Relaxed structures: In0.5Al0.125Ga0.375As/In0.4375Al0.5625As0.75P0.25 on InP(001)

Each layer is strained to the substrate's lattice, and an alloy is one quasirandom cell.

A superlattice of the two layers (Al17As42Ga7In24P6), relaxed in r2SCAN:
96
Lattice="8.3226 0 0 0 8.3226 0 0 0 34.6267" pbc="T T T"
Al 4.191 4.235 0.646
In 8.285 4.192 0.731
In 4.181 8.244 0.715
In 8.293 8.274 0.765
As 2.207 4.17 2.084
As 6.106 4.273 2.2
As 6.222 8.207 2.347
As 2.09 8.32 2.253
In 2.136 2.138 3.726
In 6.191 2.123 3.721
In 2.118 6.19 3.737
Ga 6.196 6.193 3.736
As 8.214 6.134 5.134
As 0 2.193 5.228
As 4.266 6.241 5.257
As 4.165 2.081 5.37
Ga 4.192 4.195 6.646
Ga 8.282 4.196 6.627
In 8.284 8.295 6.637
Al 4.194 8.292 6.659
As 2.076 4.262 7.936
As 6.238 4.166 8.041
As 2.183 8.218 8.049
As 6.133 0.006 8.156
Ga 2.117 6.199 9.436
Ga 6.21 6.207 9.449
In 2.118 2.119 9.457
Ga 6.205 2.127 9.462
As 0.002 6.224 10.73
As 8.214 2.096 10.84
As 4.165 6.116 10.859
As 4.273 2.209 10.971
In 4.203 8.29 12.335
In 8.273 8.284 12.324
Al 4.199 4.199 12.415
In 8.287 4.199 12.379
As 2.072 0.013 13.809
As 2.171 4.164 13.803
As 6.156 4.274 13.926
As 6.244 8.226 13.953
In 2.086 2.076 15.382
In 6.24 2.088 15.404
In 2.092 6.261 15.365
Ga 6.232 6.253 15.393
As 4.258 6.33 16.844
As 8.228 6.319 16.832
As 0.011 2.017 16.971
As 4.153 2.009 16.962
Al 4.189 8.296 18.302
Al 8.293 8.284 18.318
In 0.009 4.216 18.403
In 4.158 4.206 18.378
As 2.1 8.194 19.624
As 6.219 8.312 19.73
P 2.095 4.271 19.851
As 6.233 4.165 19.955
In 2.109 2.055 21.134
Al 2.148 6.245 21.147
Al 6.22 2.027 21.169
Al 6.182 6.289 21.185
As 0.01 6.349 22.415
P 4.161 6.253 22.516
As 8.224 1.979 22.558
As 4.267 2.076 22.653
In 8.286 4.214 23.935
Al 4.197 4.253 23.909
Al 4.189 8.239 23.886
Al 8.295 8.273 23.913
As 2.086 8.293 25.164
As 2.187 4.188 25.315
As 6.236 8.182 25.284
As 6.133 4.297 25.435
In 2.103 2.022 26.766
In 6.223 2.031 26.771
In 2.094 6.303 26.848
Al 6.229 6.297 26.867
P 8.218 6.348 28.209
P 4.268 6.362 28.23
As 0.006 1.98 28.325
As 4.158 1.97 28.352
In 0.003 4.245 29.675
In 4.164 4.241 29.664
Al 4.191 8.24 29.674
Al 8.29 8.234 29.673
As 2.094 8.172 30.989
P 2.09 4.281 31.119
As 6.224 8.283 31.099
As 6.238 4.167 31.234
In 2.1 2.081 32.428
Al 6.225 2.044 32.475
Al 2.141 6.204 32.484
Al 6.186 6.246 32.532
As 0.011 6.249 33.757
P 4.156 6.159 33.832
As 8.224 2.055 33.861
As 4.264 2.152 33.934
